Relaxed structures from a DFT study of SiH2Cl2 adsorbed on Si-terminated PtSi(011) (axes b < a < c)

They can include metastable forms and reference structures, such as a clean host or a free molecule. Learned potentials proposed many of the starting structures, and made any amorphous part.

A slab (Cl2H2Pt48Si49), relaxed in rev-vdW-DF2 with the first 48 atoms held:
101
Lattice="13.2958 0 0 -5.9615 11.8844 0 0 0 27.5" pbc="T T F"
Si 6.135 1.099 6
Si 12.101 1.52 6
Si 1.321 4.07 6
Si 7.286 4.491 6
Si -3.494 7.041 6
Si 2.472 7.462 6
Si 4.988 10.012 6
Si -2.342 10.433 6
Pt 3.877 0.831 6.859
Pt 8.06 2.352 6.859
Pt -0.938 3.802 6.859
Pt 3.245 5.323 6.859
Pt 7.544 6.773 6.859
Pt -1.569 8.294 6.859
Pt 2.729 9.744 6.859
Pt 6.912 11.265 6.859
Pt 10.164 0.376 7.21
Pt 1.167 1.826 7.21
Pt 5.35 3.347 7.21
Pt 9.648 4.797 7.21
Pt 0.535 6.318 7.21
Pt 4.834 7.768 7.21
Pt -4.279 9.289 7.21
Pt 0.019 10.739 7.21
Si 7.906 0.108 8.069
Si 10.422 2.658 8.069
Si 3.091 3.079 8.069
Si 5.607 5.629 8.069
Si -1.723 6.051 8.069
Si 0.793 8.601 8.069
Si 6.758 9.022 8.069
Si -4.021 11.572 8.069
Si 4.608 0.151 9.099
Si 7.124 2.701 9.099
Si -0.206 3.122 9.099
Si 2.31 5.672 9.099
Si 8.275 6.093 9.099
Si -2.505 8.643 9.099
Si 3.461 9.065 9.099
Si 5.977 11.615 9.099
Pt 0.567 0.984 9.958
Pt 4.866 2.433 9.958
Pt 9.049 3.955 9.958
Pt 0.051 5.405 9.958
Pt 4.234 6.926 9.958
Pt 8.533 8.376 9.958
Pt -0.58 9.897 9.958
Pt 3.719 11.347 9.958
Pt 6.953 0.473 10.267
Pt 11.176 1.97 10.266
Pt 2.139 3.445 10.266
Pt 6.361 4.942 10.265
Pt -2.675 6.416 10.264
Pt 1.547 7.913 10.266
Pt 5.805 9.388 10.265
Pt -3.268 10.884 10.267
Si 2.845 1.302 11.121
Si 8.944 1.641 11.119
Si -1.968 4.273 11.119
Si 4.129 4.612 11.121
Si 6.511 7.246 11.116
Si -0.685 7.583 11.12
Si 1.697 10.215 11.121
Si 7.797 10.553 11.121
Si -0.434 1.227 12.289
Si 5.533 1.644 12.289
Si 8.044 4.196 12.288
Si 0.721 4.617 12.289
Si 3.232 7.169 12.289
Si 9.2 7.587 12.289
Si -1.584 10.139 12.289
Si 4.386 10.56 12.289
Pt 10.536 0.985 13.047
Pt 1.547 2.429 13.049
Pt 5.717 3.954 13.044
Pt 10.027 5.397 13.04
Pt 0.906 6.927 13.048
Pt 5.212 8.373 13.047
Pt -3.909 9.896 13.049
Pt 0.397 11.342 13.049
Pt 3.577 0.428 13.2
Pt 7.835 1.901 13.197
Pt -1.235 3.4 13.199
Pt 3.022 4.875 13.201
Pt 7.241 6.368 13.19
Pt -1.793 7.844 13.198
Pt 2.43 9.343 13.2
Pt 6.688 10.818 13.199
Si 1.296 0.172 14.165
Si 3.817 2.72 14.167
Si 9.779 3.142 14.156
Si -0.999 5.691 14.166
Si 4.962 6.116 14.165
Si 7.481 8.66 14.159
Si 0.147 9.085 14.164
Si 2.667 11.634 14.167
Cl 7.181 4.063 16.921
Cl 9.501 6.505 16.937
H 6.635 6.903 16.893
Si 7.604 5.98 17.535
H 7.553 6.018 19.016

A slab (Cl2H2Pt48Si49), relaxed in rev-vdW-DF2 with the first 48 atoms held:
101
Lattice="13.2958 0 0 -5.9615 11.8844 0 0 0 27.5" pbc="T T F"
Si 6.135 1.099 6
Si 12.101 1.52 6
Si 1.321 4.07 6
Si 7.286 4.491 6
Si -3.494 7.041 6
Si 2.472 7.462 6
Si 4.988 10.012 6
Si -2.342 10.433 6
Pt 3.877 0.831 6.859
Pt 8.06 2.352 6.859
Pt -0.938 3.802 6.859
Pt 3.245 5.323 6.859
Pt 7.544 6.773 6.859
Pt -1.569 8.294 6.859
Pt 2.729 9.744 6.859
Pt 6.912 11.265 6.859
Pt 10.164 0.376 7.21
Pt 1.167 1.826 7.21
Pt 5.35 3.347 7.21
Pt 9.648 4.797 7.21
Pt 0.535 6.318 7.21
Pt 4.834 7.768 7.21
Pt -4.279 9.289 7.21
Pt 0.019 10.739 7.21
Si 7.906 0.108 8.069
Si 10.422 2.658 8.069
Si 3.091 3.079 8.069
Si 5.607 5.629 8.069
Si -1.723 6.051 8.069
Si 0.793 8.601 8.069
Si 6.758 9.022 8.069
Si -4.021 11.572 8.069
Si 4.608 0.151 9.099
Si 7.124 2.701 9.099
Si -0.206 3.122 9.099
Si 2.31 5.672 9.099
Si 8.275 6.093 9.099
Si -2.505 8.643 9.099
Si 3.461 9.065 9.099
Si 5.977 11.615 9.099
Pt 0.567 0.984 9.958
Pt 4.866 2.433 9.958
Pt 9.049 3.955 9.958
Pt 0.051 5.405 9.958
Pt 4.234 6.926 9.958
Pt 8.533 8.376 9.958
Pt -0.58 9.897 9.958
Pt 3.719 11.347 9.958
Pt 6.953 0.474 10.266
Pt 11.176 1.97 10.265
Pt 2.139 3.445 10.264
Pt 6.361 4.942 10.267
Pt -2.676 6.415 10.266
Pt 1.547 7.913 10.265
Pt 5.806 9.387 10.267
Pt -3.268 10.884 10.266
Si 2.847 1.302 11.117
Si 8.944 1.641 11.12
Si -1.969 4.273 11.118
Si 4.129 4.612 11.121
Si 6.511 7.244 11.121
Si -0.686 7.584 11.118
Si 1.698 10.215 11.121
Si 7.796 10.554 11.122
Si -0.437 1.227 12.291
Si 5.534 1.647 12.288
Si 8.044 4.199 12.288
Si 0.721 4.617 12.289
Si 3.232 7.17 12.29
Si 9.198 7.59 12.289
Si -1.582 10.142 12.288
Si 4.387 10.56 12.289
Pt 10.533 0.986 13.048
Pt 1.547 2.43 13.038
Pt 10.025 5.403 13.048
Pt 0.905 6.929 13.045
Pt 5.213 8.373 13.048
Pt -3.91 9.899 13.049
Pt 0.399 11.343 13.048
Pt 5.72 3.956 13.05
Pt 3.578 0.428 13.195
Pt 7.834 1.905 13.198
Pt -1.239 3.402 13.196
Pt 3.023 4.875 13.199
Pt 7.244 6.372 13.2
Pt -1.795 7.85 13.196
Pt 2.43 9.343 13.2
Pt 6.688 10.819 13.201
Si 1.298 0.175 14.164
Si 3.818 2.716 14.163
Si 9.772 3.145 14.163
Si -1.002 5.697 14.152
Si 4.963 6.117 14.166
Si 7.481 8.664 14.165
Si 0.149 9.086 14.166
Si 2.668 11.635 14.163
H 2.129 2.036 16.643
Cl -0.735 2.358 16.93
Cl 1.528 4.855 16.892
Si 1.192 2.893 17.414
H 1.358 2.766 18.881

A slab (Cl2H2Pt48Si49), relaxed in rev-vdW-DF2 with the first 48 atoms held:
101
Lattice="13.2958 0 0 -5.9615 11.8844 0 0 0 27.5" pbc="T T F"
Si 6.135 1.099 6
Si 12.101 1.52 6
Si 1.321 4.07 6
Si 7.286 4.491 6
Si -3.494 7.041 6
Si 2.472 7.462 6
Si 4.988 10.012 6
Si -2.342 10.433 6
Pt 3.877 0.831 6.859
Pt 8.06 2.352 6.859
Pt -0.938 3.802 6.859
Pt 3.245 5.323 6.859
Pt 7.544 6.773 6.859
Pt -1.569 8.294 6.859
Pt 2.729 9.744 6.859
Pt 6.912 11.265 6.859
Pt 10.164 0.376 7.21
Pt 1.167 1.826 7.21
Pt 5.35 3.347 7.21
Pt 9.648 4.797 7.21
Pt 0.535 6.318 7.21
Pt 4.834 7.768 7.21
Pt -4.279 9.289 7.21
Pt 0.019 10.739 7.21
Si 7.906 0.108 8.069
Si 10.422 2.658 8.069
Si 3.091 3.079 8.069
Si 5.607 5.629 8.069
Si -1.723 6.051 8.069
Si 0.793 8.601 8.069
Si 6.758 9.022 8.069
Si -4.021 11.572 8.069
Si 4.608 0.151 9.099
Si 7.124 2.701 9.099
Si -0.206 3.122 9.099
Si 2.31 5.672 9.099
Si 8.275 6.093 9.099
Si -2.505 8.643 9.099
Si 3.461 9.065 9.099
Si 5.977 11.615 9.099
Pt 0.567 0.984 9.958
Pt 4.866 2.433 9.958
Pt 9.049 3.955 9.958
Pt 0.051 5.405 9.958
Pt 4.234 6.926 9.958
Pt 8.533 8.376 9.958
Pt -0.58 9.897 9.958
Pt 3.719 11.347 9.958
Pt 6.953 0.473 10.266
Pt 11.175 1.971 10.266
Pt 2.138 3.445 10.266
Pt 6.361 4.942 10.267
Pt -2.675 6.416 10.267
Pt 1.547 7.912 10.266
Pt 5.805 9.387 10.265
Pt -3.268 10.885 10.264
Si 2.845 1.302 11.12
Si 8.944 1.641 11.121
Si -1.97 4.273 11.121
Si 4.13 4.611 11.121
Si 6.512 7.244 11.122
Si -0.685 7.585 11.114
Si 1.698 10.215 11.119
Si 7.794 10.555 11.12
Si -0.436 1.228 12.289
Si 5.534 1.646 12.289
Si 8.047 4.199 12.29
Si 0.723 4.614 12.287
Si 3.234 7.168 12.288
Si 9.197 7.588 12.29
Si -1.586 10.141 12.287
Si 4.387 10.56 12.289
Pt 10.533 0.985 13.048
Pt 5.721 3.955 13.049
Pt 0.908 6.925 13.043
Pt 5.213 8.372 13.049
Pt -3.912 9.901 13.039
Pt 0.398 11.341 13.048
Pt 1.546 2.428 13.05
Pt 10.027 5.4 13.052
Pt 3.577 0.43 13.198
Pt 7.836 1.903 13.2
Pt -1.236 3.4 13.2
Pt 3.024 4.873 13.201
Pt 7.244 6.37 13.201
Pt -1.797 7.844 13.191
Pt 2.432 9.342 13.198
Pt 6.686 10.818 13.201
Si 0.149 9.08 14.149
Si 1.294 0.171 14.163
Si 3.817 2.719 14.167
Si 9.777 3.144 14.167
Si -0.995 5.692 14.157
Si 4.964 6.115 14.164
Si 7.479 8.664 14.169
Si 2.666 11.634 14.166
H -3.327 7.945 16.056
Cl -2.184 10.46 16.926
Si -2.619 8.475 17.247
Cl -0.871 7.409 17.488
H -3.402 8.366 18.5

A slab (Cl2H2Pt48Si49), relaxed in rev-vdW-DF2 with the first 48 atoms held:
101
Lattice="13.2958 0 0 -5.9615 11.8844 0 0 0 27.5" pbc="T T F"
Si 6.135 1.099 6
Si 12.101 1.52 6
Si 1.321 4.07 6
Si 7.286 4.491 6
Si -3.494 7.041 6
Si 2.472 7.462 6
Si 4.988 10.012 6
Si -2.342 10.433 6
Pt 3.877 0.831 6.859
Pt 8.06 2.352 6.859
Pt -0.938 3.802 6.859
Pt 3.245 5.323 6.859
Pt 7.544 6.773 6.859
Pt -1.569 8.294 6.859
Pt 2.729 9.744 6.859
Pt 6.912 11.265 6.859
Pt 10.164 0.376 7.21
Pt 1.167 1.826 7.21
Pt 5.35 3.347 7.21
Pt 9.648 4.797 7.21
Pt 0.535 6.318 7.21
Pt 4.834 7.768 7.21
Pt -4.279 9.289 7.21
Pt 0.019 10.739 7.21
Si 7.906 0.108 8.069
Si 10.422 2.658 8.069
Si 3.091 3.079 8.069
Si 5.607 5.629 8.069
Si -1.723 6.051 8.069
Si 0.793 8.601 8.069
Si 6.758 9.022 8.069
Si -4.021 11.572 8.069
Si 4.608 0.151 9.099
Si 7.124 2.701 9.099
Si -0.206 3.122 9.099
Si 2.31 5.672 9.099
Si 8.275 6.093 9.099
Si -2.505 8.643 9.099
Si 3.461 9.065 9.099
Si 5.977 11.615 9.099
Pt 0.567 0.984 9.958
Pt 4.866 2.433 9.958
Pt 9.049 3.955 9.958
Pt 0.051 5.405 9.958
Pt 4.234 6.926 9.958
Pt 8.533 8.376 9.958
Pt -0.58 9.897 9.958
Pt 3.719 11.347 9.958
Pt 6.952 0.475 10.265
Pt 11.175 1.97 10.267
Pt 2.139 3.445 10.267
Pt 6.361 4.941 10.266
Pt -2.676 6.416 10.266
Pt 1.547 7.913 10.265
Pt 5.806 9.387 10.264
Pt -3.267 10.884 10.266
Si 2.844 1.302 11.121
Si 8.944 1.64 11.121
Si -1.97 4.273 11.121
Si 4.129 4.612 11.119
Si 6.513 7.244 11.119
Si -0.685 7.583 11.121
Si 1.697 10.217 11.115
Si 7.797 10.554 11.12
Si -0.437 1.226 12.288
Si 5.532 1.647 12.289
Si 8.047 4.198 12.289
Si 0.718 4.616 12.289
Si 3.229 7.167 12.289
Si 9.202 7.588 12.289
Si -1.583 10.141 12.289
Si 4.386 10.558 12.289
Pt 10.534 0.983 13.049
Pt 1.544 2.429 13.049
Pt 5.721 3.956 13.048
Pt 10.028 5.4 13.049
Pt 0.902 6.925 13.044
Pt 5.213 8.369 13.041
Pt -3.908 9.898 13.048
Pt 0.397 11.344 13.046
Pt 3.576 0.43 13.2
Pt 7.835 1.905 13.199
Pt -1.238 3.399 13.2
Pt 3.02 4.872 13.198
Pt 7.246 6.372 13.199
Pt -1.793 7.847 13.201
Pt 2.427 9.339 13.189
Pt 6.688 10.815 13.198
Si 1.294 0.172 14.164
Si 3.814 2.721 14.167
Si 9.777 3.143 14.165
Si -0.998 5.691 14.166
Si 4.964 6.114 14.157
Si 7.482 8.662 14.166
Si 0.147 9.088 14.165
Si 2.666 11.632 14.158
Cl 2.362 7.114 16.926
Cl 4.696 9.541 16.942
H 1.833 9.957 16.889
Si 2.794 9.03 17.537
H 2.739 9.072 19.017

A slab (Cl2H2Pt48Si49), relaxed in rev-vdW-DF2 with the first 48 atoms held:
101
Lattice="13.2958 0 0 -5.9615 11.8844 0 0 0 27.5" pbc="T T F"
Si 6.135 1.099 6
Si 12.101 1.52 6
Si 1.321 4.07 6
Si 7.286 4.491 6
Si -3.494 7.041 6
Si 2.472 7.462 6
Si 4.988 10.012 6
Si -2.342 10.433 6
Pt 3.877 0.831 6.859
Pt 8.06 2.352 6.859
Pt -0.938 3.802 6.859
Pt 3.245 5.323 6.859
Pt 7.544 6.773 6.859
Pt -1.569 8.294 6.859
Pt 2.729 9.744 6.859
Pt 6.912 11.265 6.859
Pt 10.164 0.376 7.21
Pt 1.167 1.826 7.21
Pt 5.35 3.347 7.21
Pt 9.648 4.797 7.21
Pt 0.535 6.318 7.21
Pt 4.834 7.768 7.21
Pt -4.279 9.289 7.21
Pt 0.019 10.739 7.21
Si 7.906 0.108 8.069
Si 10.422 2.658 8.069
Si 3.091 3.079 8.069
Si 5.607 5.629 8.069
Si -1.723 6.051 8.069
Si 0.793 8.601 8.069
Si 6.758 9.022 8.069
Si -4.021 11.572 8.069
Si 4.608 0.151 9.099
Si 7.124 2.701 9.099
Si -0.206 3.122 9.099
Si 2.31 5.672 9.099
Si 8.275 6.093 9.099
Si -2.505 8.643 9.099
Si 3.461 9.065 9.099
Si 5.977 11.615 9.099
Pt 0.567 0.984 9.958
Pt 4.866 2.433 9.958
Pt 9.049 3.955 9.958
Pt 0.051 5.405 9.958
Pt 4.234 6.926 9.958
Pt 8.533 8.376 9.958
Pt -0.58 9.897 9.958
Pt 3.719 11.347 9.958
Pt 6.953 0.473 10.267
Pt 11.175 1.971 10.266
Pt 2.138 3.445 10.266
Pt 6.361 4.942 10.267
Pt -2.675 6.416 10.264
Pt 1.548 7.912 10.265
Pt 5.806 9.387 10.266
Pt -3.268 10.884 10.264
Si 2.844 1.302 11.12
Si 8.943 1.641 11.121
Si -1.97 4.273 11.121
Si 4.129 4.612 11.121
Si 6.512 7.244 11.119
Si -0.683 7.583 11.115
Si 1.697 10.215 11.121
Si 7.795 10.555 11.119
Si -0.437 1.229 12.289
Si 5.533 1.646 12.289
Si 8.045 4.197 12.289
Si 0.719 4.618 12.289
Si 3.232 7.169 12.289
Si 9.199 7.586 12.289
Si -1.584 10.14 12.289
Si 4.385 10.561 12.289
Pt 10.533 0.986 13.049
Pt 1.545 2.43 13.048
Pt 5.719 3.955 13.049
Pt 10.027 5.398 13.043
Pt 0.907 6.928 13.047
Pt 5.212 8.373 13.048
Pt -3.912 9.898 13.04
Pt 0.396 11.342 13.049
Pt 3.575 0.429 13.198
Pt 7.834 1.904 13.2
Pt -1.238 3.401 13.201
Pt 3.021 4.875 13.2
Pt 7.242 6.37 13.198
Pt -1.795 7.843 13.189
Pt 2.43 9.343 13.199
Pt 6.687 10.819 13.199
Si 1.295 0.173 14.165
Si 3.814 2.719 14.164
Si 9.776 3.145 14.167
Si -0.998 5.692 14.164
Si 4.963 6.115 14.167
Si 7.48 8.664 14.159
Si 0.146 9.084 14.16
Si 2.666 11.634 14.165
Cl 9.492 6.657 16.942
H -1.046 7.525 16.88
Cl -2.758 9.857 16.941
Si -2.31 7.939 17.538
H -2.235 7.914 19.017
